Relaxed point defects in Ba3Sn2O7 (I4/mmm)

Each is one defect in a periodic cell, named by the atoms that it adds and removes. Nearby atoms may have rearranged, and its site needn't be the most stable one. Unless it was free, the lattice is the bulk crystal's, which may come from another functional.

Ba in place of one Sn atom (Ba28O63Sn17, charge -1, atomic moments summing to 0.9 μB), loosely relaxed in r2SCAN:
108
Lattice="12.445 0 0 0 12.445 0 6.2225 6.2225 10.782" pbc="T T T"
Ba 2.061 2.062 0.017
Ba 10.38 2.062 0.016
Ba 6.22 6.222 0.015
Ba 2.061 10.381 0.017
Ba 10.379 10.381 0.017
O 6.22 4.188 2.037
O 4.185 6.223 2.038
O 8.252 6.222 2.039
O 12.441 6.222 1.958
O 6.22 8.255 2.039
O 6.22 12.448 1.963
O 4.21 2.108 2.052
O 8.229 2.108 2.052
O 12.441 2.336 2.098
O 2.106 4.215 2.052
Sn 4.161 4.164 2.061
Sn 8.279 4.163 2.061
O 10.334 4.215 2.053
Sn 12.443 4.253 2.082
O 2.105 8.232 2.051
O 10.334 8.232 2.052
Sn 12.443 8.191 2.082
Sn 4.161 8.282 2.061
Sn 8.279 8.281 2.061
O 12.44 10.108 2.107
O 4.211 10.337 2.051
O 8.226 10.337 2.052
O 2.333 12.445 2.096
Sn 4.251 12.446 2.082
Sn 8.189 12.445 2.082
O 10.106 12.442 2.099
Ba 12.442 12.445 2.211
Ba 6.221 6.22 3.982
Ba 10.343 6.224 4.02
Ba 14.541 6.222 4.019
Ba 6.218 10.347 4.019
Ba 10.302 10.306 3.985
Ba 14.583 10.307 3.984
Ba 6.221 14.546 4.019
Ba 10.306 14.58 3.986
Ba 14.577 14.582 3.985
O 4.146 4.149 4.137
O 8.294 4.148 4.137
O 4.145 8.296 4.137
O 8.292 8.297 4.137
O 12.441 4.309 4.168
O 12.444 8.132 4.169
O 4.303 12.447 4.168
O 8.133 12.445 4.169
O 12.443 12.456 4.578
O 6.221 6.224 6.595
O 10.364 6.219 6.643
O 14.522 6.22 6.643
O 6.221 10.365 6.643
O 10.365 10.365 6.644
O 14.52 10.364 6.642
O 6.219 14.52 6.643
O 10.363 14.524 6.644
O 14.524 14.523 6.643
Ba 4.142 4.142 6.788
Ba 8.299 4.141 6.788
Ba 12.444 4.153 6.773
Ba 4.141 8.301 6.788
Ba 8.302 8.301 6.788
Ba 12.443 8.286 6.773
Ba 4.154 12.441 6.773
Ba 8.287 12.444 6.773
Ba 12.442 12.444 6.95
Sn 6.221 6.221 8.627
O 8.307 6.221 8.68
Sn 10.373 6.221 8.701
O 12.443 6.219 8.676
Sn 14.514 6.221 8.701
O 16.58 6.221 8.679
O 6.221 8.307 8.68
O 10.368 8.299 8.723
O 14.521 8.298 8.722
Sn 6.22 10.373 8.701
O 8.298 10.366 8.723
Sn 10.359 10.36 8.706
O 12.443 10.367 8.739
Sn 14.528 10.36 8.704
O 16.588 10.366 8.721
O 6.222 12.444 8.679
O 10.366 12.444 8.741
O 14.52 12.444 8.738
Sn 6.22 14.515 8.701
O 8.298 14.521 8.723
Sn 10.359 14.528 8.705
O 12.443 14.52 8.74
Sn 14.527 14.528 8.705
O 16.588 14.519 8.723
O 6.221 16.581 8.677
O 10.366 16.589 8.722
O 14.522 16.589 8.724
O 6.219 6.221 10.607
O 10.412 6.222 10.747
O 14.475 6.223 10.747
O 6.219 10.41 10.747
O 6.22 14.482 10.747
Ba 12.443 8.311 10.756
O 10.368 10.37 10.767
O 14.518 10.369 10.766
Ba 8.31 12.444 10.756
Ba 16.575 12.444 10.757
O 10.368 14.519 10.767
O 14.517 14.517 10.766
Ba 12.442 16.577 10.756

Sn in place of one O atom (Ba27O62Sn19, charge +2), loosely relaxed in r2SCAN:
108
Lattice="12.445 0 0 0 12.445 0 6.2225 6.2225 10.782" pbc="T T T"
Ba 10.347 2.09 0.042
Ba 6.2 6.217 0
O 8.387 0.028 0.05
O 12.432 3.994 0.055
Sn 12.692 12.234 1.802
O 12.525 10.25 1.876
O 4.181 2.067 2.039
Sn 4.134 4.135 2.048
O 6.187 4.138 1.982
Sn 8.223 4.205 2.011
O 4.116 6.198 2.043
O 8.242 6.248 1.977
O 12.476 6.192 2.019
Sn 12.466 8.23 2.019
O 2.091 8.261 2.036
O 6.205 8.292 2.029
Sn 8.26 8.288 2.015
O 10.364 8.263 2.019
O 4.159 10.357 2.028
O 8.285 10.357 2.048
Sn 4.224 12.434 2.038
O 2.198 12.482 1.962
O 6.258 12.464 2.023
O 2.036 4.042 2.07
Sn 12.41 4.139 2.124
O 10.318 4.299 2.068
Sn 4.151 8.273 2.057
Sn 8.306 12.462 2.133
O 8.369 2.122 2.174
O 10.385 12.302 2.217
O 12.221 2.011 2.459
Sn 11.469 12.933 3.92
Ba 6.176 6.242 3.989
Ba 14.516 6.202 4.004
Ba 10.368 6.355 3.975
Ba 10.209 10.065 4.032
Ba 14.617 10.261 3.983
Ba 6.215 10.368 4.001
Ba 6.206 14.524 4
Ba 14.662 14.559 4.007
O 4.115 4.114 4.114
O 8.057 4.352 4.107
O 4.115 8.316 4.12
O 8.29 8.276 4.099
O 12.422 8.312 4.089
O 4.146 12.435 4.105
O 12.408 4.28 4.179
O 8.217 12.398 4.163
Ba 10.045 2.947 4.345
O 6.222 6.197 6.631
O 10.374 6.186 6.636
O 10.389 10.34 6.638
O 6.22 10.354 6.646
O 14.515 10.375 6.636
O 14.509 14.496 6.64
O 14.545 6.217 6.662
O 6.243 14.521 6.655
O 10.381 14.565 6.711
Ba 4.157 4.15 6.789
Ba 12.502 4.165 6.833
Ba 4.154 8.284 6.791
Ba 8.272 8.278 6.801
Ba 12.478 8.28 6.787
Ba 4.175 12.418 6.78
Ba 8.336 12.441 6.762
Ba 8.206 4.203 6.894
Ba 12.476 12.429 6.986
Sn 6.217 6.226 8.668
O 8.3 6.21 8.737
Sn 10.396 6.211 8.699
O 12.478 6.222 8.74
Sn 14.548 6.224 8.728
O 16.609 6.213 8.737
O 6.238 8.284 8.686
O 10.378 8.281 8.716
O 14.539 8.29 8.731
Sn 6.224 10.345 8.709
O 8.297 10.348 8.728
O 16.602 10.346 8.744
Sn 10.371 10.351 8.697
O 12.452 10.356 8.74
Sn 14.538 10.352 8.703
O 6.229 12.405 8.745
O 10.393 12.428 8.73
Sn 6.227 14.486 8.705
O 8.303 14.512 8.741
Sn 10.382 14.516 8.722
Sn 14.54 14.512 8.701
O 16.602 14.512 8.703
O 14.544 16.593 8.741
O 14.539 12.429 8.75
O 12.464 14.5 8.755
O 6.233 16.592 8.773
O 10.388 16.592 8.754
O 6.193 6.355 10.709
Ba 8.371 8.32 10.723
O 6.219 14.44 10.746
Ba 8.407 16.487 10.71
O 10.419 6.217 10.755
Ba 12.458 8.288 10.767
O 14.518 10.331 10.761
O 10.337 10.355 10.764
Ba 8.294 12.406 10.766
Ba 16.592 12.429 10.761
O 10.37 14.495 10.774
O 14.537 14.537 10.753
Ba 16.568 16.539 10.758
Ba 12.474 16.597 10.778

Sn in place of one O atom (Ba27O62Sn19, charge +4), loosely relaxed in r2SCAN:
108
Lattice="12.445 0 0 0 12.445 0 6.2225 6.2225 10.782" pbc="T T T"
Ba 2.105 6.224 0.005
Ba 6.197 6.222 0.014
O 8.36 12.445 0.021
O 10.38 4.234 1.933
O 10.38 8.214 1.932
Sn 12.44 12.446 1.892
O 4.154 2.05 2.036
O 2.095 4.123 2.03
Sn 4.159 4.147 2.038
O 6.212 4.125 2.031
Sn 8.255 4.179 2.006
Sn 12.495 4.173 2.021
O 4.151 6.223 2.019
O 8.253 6.223 1.956
O 12.508 6.223 1.965
O 2.095 8.325 2.033
Sn 4.159 8.298 2.039
O 6.212 8.322 2.034
Sn 8.255 8.267 2.006
Sn 12.494 8.274 2.022
O 4.155 10.396 2.035
O 8.331 2.065 2.102
O 8.33 10.382 2.103
Sn 4.17 12.446 2.094
Sn 8.365 12.446 2.087
O 12.447 2.025 2.185
O 12.447 10.423 2.185
O 1.997 12.447 2.242
O 6.303 12.447 2.177
O 10.436 12.446 2.192
Ba 10.328 2.549 3.836
Ba 10.328 9.898 3.835
Ba 10.378 6.223 3.946
Ba 6.213 6.222 3.974
Ba 14.543 6.223 3.978
Ba 6.204 10.328 4
Ba 14.624 10.278 3.994
Ba 6.204 14.563 4.002
Ba 14.623 14.612 3.997
O 4.147 4.121 4.099
O 8.299 4.221 4.069
O 12.443 4.2 4.079
O 8.3 8.225 4.069
O 12.442 8.246 4.079
O 4.148 8.325 4.1
O 4.158 12.446 4.145
O 8.588 12.446 4.318
Sn 10.479 12.445 5.252
O 10.29 10.741 6.519
O 10.288 14.149 6.518
O 6.254 6.222 6.611
O 10.402 6.22 6.603
O 14.491 6.221 6.65
O 6.185 10.389 6.679
O 14.553 10.399 6.676
O 6.184 14.5 6.68
O 14.553 14.488 6.677
Ba 4.16 4.157 6.77
Ba 8.245 4.175 6.761
Ba 12.515 4.2 6.771
Ba 12.515 8.244 6.771
Ba 4.16 8.285 6.77
Ba 8.248 8.267 6.761
Ba 4.164 12.446 6.806
Ba 7.954 12.447 6.97
Ba 12.793 12.442 7.051
O 10.375 8.352 8.565
O 10.375 16.537 8.565
Sn 6.231 6.222 8.655
O 8.323 6.221 8.703
Sn 10.38 6.222 8.657
Sn 14.537 6.221 8.714
O 16.605 6.221 8.698
O 6.247 8.277 8.695
O 14.518 8.276 8.718
Sn 6.202 10.329 8.739
Sn 14.555 10.324 8.737
O 8.301 10.368 8.701
Sn 10.367 10.41 8.699
O 12.441 10.366 8.67
O 8.302 14.52 8.704
Sn 10.367 14.479 8.7
O 12.441 14.522 8.667
Sn 6.203 14.561 8.739
Sn 14.555 14.565 8.738
O 6.247 16.613 8.695
O 14.518 16.612 8.717
O 12.441 6.221 8.756
O 16.599 10.316 8.776
O 6.162 12.445 8.843
O 10.4 12.445 8.788
O 14.602 12.445 8.838
O 16.6 14.571 8.778
O 6.231 6.223 10.705
Ba 8.345 8.303 10.739
Ba 16.585 8.296 10.743
Ba 8.345 16.587 10.74
Ba 16.585 16.593 10.744
O 10.356 6.224 10.773
Ba 12.443 8.276 10.773
O 6.273 10.259 10.78
O 10.378 10.327 10.759
O 14.472 10.294 10.765
Ba 16.601 12.445 10.766
O 6.274 14.632 10.781
O 10.38 14.561 10.76
O 14.467 14.597 10.765
Ba 12.443 16.614 10.774

Sn in place of one O atom (Ba27O62Sn19, charge +6), loosely relaxed in r2SCAN:
108
Lattice="12.445 0 0 0 12.445 0 6.2225 6.2225 10.782" pbc="T T T"
O 8.432 12.444 0.024
O 12.297 12.447 0.022
O 10.362 4.244 1.93
O 8.22 6.222 1.948
O 12.498 6.222 1.949
O 10.362 8.202 1.93
O 4.136 2.051 2.014
O 2.071 4.089 2.011
Sn 4.141 4.144 2.028
O 6.21 4.08 2.013
Sn 8.249 4.183 1.99
Sn 12.476 4.183 1.989
O 4.143 6.224 2.007
Sn 4.141 8.304 2.029
Sn 8.248 8.261 1.989
Sn 12.477 8.26 1.988
O 2.072 8.362 2.013
O 6.21 8.368 2.014
O 4.138 10.397 2.015
Sn 8.192 12.444 2.021
Sn 12.534 12.444 2.018
O 8.464 1.987 2.101
O 12.269 1.989 2.099
O 8.462 10.457 2.101
O 12.269 10.455 2.096
Sn 4.139 12.447 2.08
O 2.046 12.445 2.199
O 6.233 12.449 2.178
Ba 10.366 2.595 3.896
Ba 10.361 6.219 3.933
Ba 10.367 9.851 3.89
O 8.28 4.192 4.043
O 12.449 4.192 4.043
Ba 6.194 6.223 3.962
Ba 14.531 6.224 3.96
O 8.281 8.252 4.042
O 12.446 8.252 4.042
Ba 6.143 10.287 4.002
Ba 14.583 10.284 3.998
Ba 6.141 14.607 4.002
Ba 14.585 14.608 3.998
O 4.139 4.119 4.085
O 4.14 8.33 4.086
O 4.151 12.446 4.134
O 11.925 12.444 4.15
O 8.77 12.444 4.166
Sn 10.353 12.441 5.364
O 10.358 10.774 6.424
O 10.359 14.108 6.424
O 6.254 6.22 6.624
O 10.365 6.224 6.602
O 14.471 6.221 6.627
O 6.169 10.381 6.662
O 14.559 10.381 6.659
O 6.168 14.512 6.663
O 14.558 14.509 6.66
Ba 4.142 4.171 6.754
Ba 8.213 4.207 6.754
Ba 12.511 4.208 6.755
Ba 8.212 8.237 6.753
Ba 12.514 8.236 6.755
Ba 4.143 8.272 6.754
Ba 4.142 12.446 6.784
Ba 7.853 12.447 6.945
Ba 12.867 12.443 6.928
O 10.364 8.371 8.536
O 10.364 16.52 8.535
O 8.305 10.38 8.633
O 12.421 10.384 8.627
O 8.305 14.51 8.634
O 12.42 14.503 8.627
Sn 6.202 6.223 8.683
Sn 10.362 6.223 8.651
Sn 14.524 6.222 8.685
O 16.586 6.221 8.677
O 6.237 8.273 8.71
O 14.491 8.274 8.709
Sn 6.191 10.324 8.718
Sn 14.536 10.325 8.716
Sn 10.363 10.419 8.7
O 10.357 12.445 8.694
Sn 10.363 14.471 8.701
Sn 6.19 14.566 8.718
Sn 14.535 14.564 8.716
O 6.236 16.618 8.711
O 14.49 16.616 8.709
O 8.293 6.222 8.751
O 12.432 6.222 8.758
O 16.586 10.319 8.766
O 6.156 12.445 8.807
O 14.569 12.445 8.801
O 16.585 14.567 8.77
Ba 8.334 8.312 10.72
Ba 12.391 8.312 10.719
Ba 16.584 8.34 10.694
O 10.365 10.346 10.746
Ba 16.585 12.445 10.741
O 10.366 14.545 10.747
Ba 16.584 16.55 10.695
Ba 8.335 16.58 10.721
Ba 12.39 16.58 10.719
O 10.356 6.222 10.752
O 6.278 10.285 10.753
O 14.445 10.285 10.752
Ba 8.31 12.446 10.767
Ba 12.418 12.444 10.763
O 6.282 14.605 10.753
O 14.442 14.604 10.753

Sn in place of one O atom (Ba27O62Sn19, charge -2), loosely relaxed in r2SCAN:
108
Lattice="12.445 0 0 0 12.445 0 6.2225 6.2225 10.782" pbc="T T T"
Ba 2.067 2.074 0.008
Ba 10.357 2.076 0.004
O 4.133 4.127 0.008
O 8.293 4.145 0.004
Ba 6.217 6.222 0.047
O 4.113 8.325 0.009
O 8.308 8.304 0.007
Ba 2.06 10.374 0.016
Ba 10.366 10.373 0.012
O 12.431 2.172 1.874
O 12.436 10.284 1.921
O 2.155 12.449 1.899
O 10.266 12.453 1.889
O 4.187 2.097 2.042
O 8.241 2.095 2.034
O 2.086 4.195 2.04
O 6.215 4.178 2.024
O 10.342 4.193 2.035
Sn 12.437 4.172 2.042
O 4.167 6.223 2.01
O 8.261 6.222 2.024
O 12.436 6.225 2.027
O 10.341 8.25 2.042
O 6.214 8.271 2.013
O 4.183 10.352 2.05
O 8.242 10.352 2.042
Sn 4.158 12.447 2.049
O 6.213 12.445 2.027
Sn 8.266 12.447 2.044
Sn 12.429 12.46 1.963
Sn 4.152 4.162 2.069
Sn 8.278 4.159 2.069
O 2.086 8.25 2.05
Sn 4.151 8.286 2.071
Sn 8.276 8.285 2.069
Sn 12.437 8.279 2.051
Ba 6.213 6.224 4.011
Ba 10.374 6.216 3.99
Ba 14.501 6.221 3.992
Ba 10.235 10.24 4.001
Ba 14.641 10.239 4.014
Ba 6.212 10.382 3.991
Ba 6.218 14.508 3.988
Ba 10.237 14.641 3.993
Ba 14.646 14.649 4.003
O 4.194 4.207 4.138
O 8.243 4.192 4.137
O 12.435 4.217 4.109
O 4.195 8.24 4.138
O 8.231 8.244 4.139
O 12.434 8.209 4.118
O 4.221 12.448 4.115
O 8.213 12.448 4.111
Sn 12.454 12.43 4.526
O 6.218 6.222 6.643
O 10.321 6.225 6.623
O 14.548 6.223 6.626
O 6.212 10.33 6.627
O 6.209 14.558 6.622
Ba 12.44 4.072 6.744
Ba 12.434 8.371 6.743
O 10.258 10.289 6.716
O 14.62 10.26 6.706
Ba 4.064 12.448 6.74
Ba 8.367 12.442 6.744
O 10.312 14.57 6.713
O 14.594 14.623 6.713
Ba 4.144 4.153 6.789
Ba 8.286 4.151 6.787
Ba 4.147 8.288 6.79
Ba 8.284 8.291 6.791
Ba 12.425 12.453 7.31
O 12.437 6.22 8.619
O 6.213 12.445 8.619
Sn 6.214 6.223 8.694
O 8.286 6.222 8.734
Sn 10.373 6.223 8.684
Sn 14.499 6.222 8.686
O 16.585 6.222 8.731
O 6.214 8.296 8.737
Sn 10.325 10.335 8.746
Sn 14.546 10.335 8.738
Sn 6.214 10.382 8.687
Sn 6.213 14.508 8.683
O 8.269 14.529 8.736
Sn 10.327 14.555 8.748
Sn 14.547 14.557 8.743
O 6.215 16.595 8.727
O 10.349 16.613 8.738
O 10.353 8.277 8.75
O 14.52 8.278 8.758
O 12.436 10.297 8.807
O 8.268 10.361 8.759
O 16.603 10.36 8.758
O 10.289 12.445 8.836
O 14.586 12.445 8.804
O 16.604 14.529 8.751
O 12.437 14.594 8.832
O 14.523 16.613 8.758
O 6.212 6.211 10.731
O 10.449 6.217 10.743
O 14.418 6.22 10.741
O 6.214 10.47 10.742
O 6.221 14.442 10.743
Ba 12.436 8.278 10.772
Ba 8.266 12.447 10.774
Ba 16.604 12.446 10.772
Ba 12.436 16.615 10.774

Sn in place of one O atom (Ba27O62Sn19, charge +3, atomic moments summing to 0.7 μB), loosely relaxed in r2SCAN:
108
Lattice="12.445 0 0 0 12.445 0 6.2225 6.2225 10.782" pbc="T T T"
Ba 2.104 6.223 0.001
O 8.325 12.445 0.009
O 10.373 4.249 1.939
O 10.372 8.198 1.937
O 4.182 2.066 2.041
O 2.111 4.137 2.039
O 6.22 4.138 2.035
Sn 4.171 4.152 2.038
Sn 8.259 4.182 2.007
Sn 12.501 4.183 2.021
O 4.166 6.223 2.017
O 8.244 6.223 1.964
O 12.514 6.223 1.974
O 2.112 8.31 2.04
Sn 4.171 8.294 2.038
O 6.22 8.309 2.036
Sn 8.259 8.264 2.007
Sn 12.501 8.262 2.021
O 4.182 10.38 2.04
Sn 12.459 12.445 2.024
O 8.322 2.077 2.097
O 12.453 2.101 2.109
O 12.453 10.344 2.108
O 8.321 10.37 2.097
O 2.106 12.446 2.108
Sn 4.189 12.446 2.083
Sn 8.345 12.446 2.084
O 10.38 12.445 2.15
O 6.297 12.447 2.16
Ba 10.353 2.538 3.829
Ba 10.354 9.913 3.83
Ba 6.216 6.224 3.985
Ba 10.376 6.223 3.956
Ba 14.553 6.223 3.982
Ba 6.221 10.334 4.004
Ba 14.62 10.305 3.972
Ba 6.22 14.558 4.004
Ba 14.62 14.586 3.974
O 4.154 4.122 4.107
O 8.308 4.218 4.078
O 12.447 4.218 4.091
O 8.31 8.23 4.078
O 12.446 8.229 4.091
O 4.154 8.324 4.107
O 4.179 12.446 4.148
O 8.485 12.447 4.318
Sn 10.386 12.446 5.276
O 10.262 10.699 6.529
O 10.261 14.192 6.53
O 6.252 6.222 6.645
O 10.385 6.222 6.607
O 14.507 6.221 6.648
O 6.176 10.37 6.682
O 14.558 10.396 6.659
O 6.175 14.518 6.683
O 14.559 14.493 6.659
Ba 4.163 4.17 6.78
Ba 8.256 4.172 6.775
Ba 12.5 4.189 6.769
Ba 4.164 8.272 6.779
Ba 8.256 8.271 6.774
Ba 12.502 8.254 6.768
Ba 4.154 12.444 6.8
Ba 7.934 12.444 6.984
Ba 12.806 12.443 7.015
O 10.379 8.347 8.573
O 10.378 16.542 8.572
Sn 6.23 6.222 8.705
O 8.318 6.221 8.729
Sn 10.382 6.222 8.661
O 12.447 6.222 8.719
Sn 14.535 6.221 8.715
O 16.604 6.221 8.73
O 6.242 8.274 8.725
O 14.515 8.279 8.71
Sn 6.198 10.327 8.743
Sn 14.551 10.328 8.728
O 8.294 10.369 8.711
Sn 10.362 10.404 8.693
O 12.441 10.375 8.652
O 8.293 14.52 8.712
Sn 10.362 14.485 8.692
O 12.441 14.514 8.651
Sn 6.198 14.561 8.744
Sn 14.551 14.561 8.728
O 6.241 16.615 8.725
O 14.514 16.609 8.71
O 16.594 10.312 8.769
O 6.14 12.444 8.82
O 10.389 12.444 8.768
O 14.602 12.444 8.819
O 16.594 14.575 8.771
O 6.224 6.222 10.778
O 10.407 6.222 10.754
Ba 8.333 8.286 10.767
Ba 12.444 8.284 10.765
Ba 16.601 8.281 10.769
O 6.27 10.307 10.772
O 10.389 10.339 10.753
O 14.468 10.306 10.759
Ba 12.429 12.445 10.776
Ba 16.597 12.444 10.764
O 10.39 14.549 10.753
O 6.272 14.582 10.772
O 14.464 14.583 10.759
Ba 8.334 16.602 10.767
Ba 12.443 16.606 10.764
Ba 16.601 16.607 10.769

Sn in place of one O atom (Ba27O62Sn19, charge +1, atomic moments summing to 0.6 μB), loosely relaxed in r2SCAN:
108
Lattice="12.445 0 0 0 12.445 0 6.2225 6.2225 10.782" pbc="T T T"
Ba 6.238 2.059 -0.001
Ba 6.192 6.221 0.021
Ba 10.375 10.34 0.002
Ba 6.239 10.387 0.004
O 8.446 12.448 0.065
O 12.467 10.339 1.936
Sn 12.605 12.443 1.859
O 2.173 12.454 1.94
O 4.159 2.082 2.042
O 12.446 2.108 1.964
O 6.201 4.148 2.02
O 2.071 4.151 2.045
Sn 8.25 4.183 2.021
O 10.341 4.225 2.023
Sn 12.442 4.162 2.036
O 4.141 6.221 2.041
O 8.246 6.224 1.975
O 12.457 6.225 2.044
O 10.34 8.23 2.027
O 2.072 8.29 2.045
O 6.198 8.293 2.017
Sn 8.247 8.264 2.021
Sn 12.442 8.288 2.036
O 4.158 10.364 2.044
Sn 4.2 12.446 2.043
O 6.251 12.452 2.016
O 8.307 2.095 2.086
Sn 4.139 4.154 2.059
Sn 4.139 8.291 2.06
O 8.294 10.349 2.082
Sn 8.32 12.444 2.142
O 10.436 12.428 2.427
Ba 6.196 6.217 3.993
Ba 10.376 6.222 3.969
Ba 14.5 6.224 3.991
Ba 14.578 10.291 3.97
Ba 6.186 10.376 3.997
Ba 6.187 14.519 3.998
Ba 14.571 14.59 3.974
Ba 10.123 2.516 4.075
O 4.11 4.135 4.122
O 12.406 4.163 4.105
O 8.211 4.257 4.108
O 8.204 8.184 4.108
O 4.117 8.306 4.123
O 12.402 8.297 4.103
Ba 10.1 9.93 4.079
O 4.135 12.448 4.107
O 8.16 12.444 4.169
Sn 11.724 12.448 4.293
O 6.222 6.217 6.624
O 10.391 6.226 6.648
O 14.525 6.218 6.65
O 6.227 10.345 6.629
O 6.231 14.547 6.631
O 10.342 10.27 6.689
O 14.513 10.393 6.66
O 14.514 14.501 6.662
O 10.343 14.609 6.689
Ba 12.463 4.143 6.785
Ba 4.149 4.151 6.778
Ba 8.274 4.176 6.823
Ba 4.147 8.293 6.78
Ba 8.27 8.267 6.825
Ba 12.464 8.302 6.786
Ba 4.158 12.444 6.768
Ba 8.365 12.443 6.754
Ba 12.515 12.448 7.16
Sn 6.219 6.222 8.664
O 8.297 6.22 8.736
Sn 10.394 6.223 8.711
Sn 14.545 6.222 8.719
O 16.603 6.22 8.7
O 6.233 8.293 8.719
O 14.536 8.287 8.735
Sn 10.363 10.346 8.722
O 16.604 10.349 8.723
Sn 6.229 10.375 8.683
O 8.295 10.363 8.737
Sn 14.547 10.351 8.72
O 6.227 12.444 8.673
Sn 6.229 14.513 8.685
O 8.295 14.527 8.737
Sn 10.363 14.544 8.722
Sn 14.547 14.54 8.722
O 16.604 14.539 8.719
O 6.232 16.597 8.732
O 14.536 16.604 8.74
O 12.482 6.222 8.758
O 10.382 8.279 8.76
O 12.455 10.349 8.78
O 10.381 12.445 8.752
O 14.581 12.445 8.803
O 12.456 14.541 8.785
O 10.385 16.611 8.751
O 18.585 6.24 10.704
Ba 8.339 8.339 10.744
Ba 8.343 16.55 10.746
O 10.417 6.217 10.763
Ba 16.6 8.331 10.779
O 14.523 10.332 10.767
O 6.218 10.403 10.751
O 10.354 10.37 10.777
Ba 8.283 12.446 10.762
Ba 16.611 12.444 10.762
O 6.212 14.475 10.75
O 10.354 14.523 10.777
O 14.528 14.553 10.767

Sn in place of one O atom (Ba27O62Sn19, charge +5, atomic moments summing to 0.7 μB), loosely relaxed in r2SCAN:
108
Lattice="12.445 0 0 0 12.445 0 6.2225 6.2225 10.782" pbc="T T T"
O 10.362 4.247 1.926
O 8.219 6.223 1.95
O 12.501 6.223 1.949
O 10.362 8.201 1.925
O 4.138 2.049 2.013
O 2.075 4.1 2.013
Sn 4.139 4.145 2.028
O 6.203 4.099 2.014
Sn 8.247 4.184 1.994
Sn 12.476 4.184 1.994
O 4.138 6.223 2.006
O 2.075 8.348 2.016
Sn 4.14 8.3 2.029
O 6.203 8.347 2.016
Sn 8.247 8.261 1.995
Sn 12.476 8.261 1.994
O 4.139 10.397 2.014
Sn 8.287 12.446 2.01
Sn 12.441 12.446 2.013
O 8.399 2.044 2.084
O 12.321 2.041 2.086
O 8.397 10.402 2.086
O 12.323 10.406 2.088
Sn 4.14 12.446 2.077
O 1.999 12.446 2.175
O 6.282 12.448 2.172
Ba 10.359 2.571 3.858
Ba 10.36 6.227 3.936
Ba 10.36 9.871 3.857
Ba 6.188 6.222 3.962
Ba 14.533 6.221 3.961
Ba 6.161 10.306 3.982
Ba 14.563 10.306 3.981
Ba 6.162 14.587 3.983
Ba 14.561 14.586 3.983
O 4.138 4.108 4.084
O 8.287 4.205 4.055
O 12.436 4.202 4.055
O 8.285 8.242 4.056
O 12.439 8.244 4.055
O 4.138 8.337 4.085
O 4.142 12.449 4.125
O 8.741 12.444 4.24
O 11.978 12.445 4.237
Sn 10.36 12.446 5.4
O 10.366 10.742 6.443
O 10.366 14.15 6.442
O 6.26 6.222 6.624
O 10.364 6.221 6.601
O 14.468 6.221 6.622
Ba 4.142 4.167 6.743
Ba 4.142 8.277 6.743
O 6.167 10.387 6.661
O 14.561 10.382 6.659
O 6.166 14.503 6.662
O 14.561 14.506 6.66
Ba 8.221 4.197 6.754
Ba 12.504 4.199 6.753
Ba 8.224 8.246 6.752
Ba 12.503 8.243 6.752
Ba 4.137 12.444 6.778
Ba 7.865 12.447 6.949
Ba 12.871 12.444 6.949
O 10.364 8.364 8.54
O 10.364 16.524 8.541
Sn 10.364 6.222 8.649
O 8.303 10.379 8.639
O 12.423 10.379 8.637
O 8.303 14.509 8.641
O 12.422 14.507 8.638
Sn 6.206 6.222 8.679
O 8.3 6.222 8.737
O 12.427 6.222 8.74
Sn 14.522 6.222 8.676
O 16.586 6.222 8.672
O 6.236 8.276 8.702
O 14.493 8.276 8.701
Sn 6.19 10.324 8.72
Sn 14.537 10.325 8.718
Sn 10.363 10.411 8.707
O 10.361 12.445 8.688
Sn 10.363 14.477 8.709
Sn 6.19 14.565 8.721
Sn 14.536 14.564 8.719
O 6.235 16.613 8.702
O 14.494 16.612 8.701
O 16.586 10.315 8.761
O 6.14 12.445 8.806
O 14.589 12.444 8.803
O 16.586 14.571 8.763
Ba 8.315 8.293 10.738
Ba 12.413 8.292 10.738
Ba 16.584 8.337 10.688
O 10.363 10.346 10.749
O 14.449 10.299 10.75
Ba 16.585 12.445 10.746
O 10.363 14.545 10.75
Ba 8.314 16.599 10.738
Ba 12.412 16.599 10.738
Ba 16.585 16.552 10.689
O 10.36 6.222 10.754
O 14.612 6.221 10.765
O 18.561 6.223 10.769
O 6.275 10.297 10.751
Ba 8.308 12.444 10.768
Ba 12.417 12.444 10.765
O 6.277 14.594 10.752
O 14.447 14.59 10.75
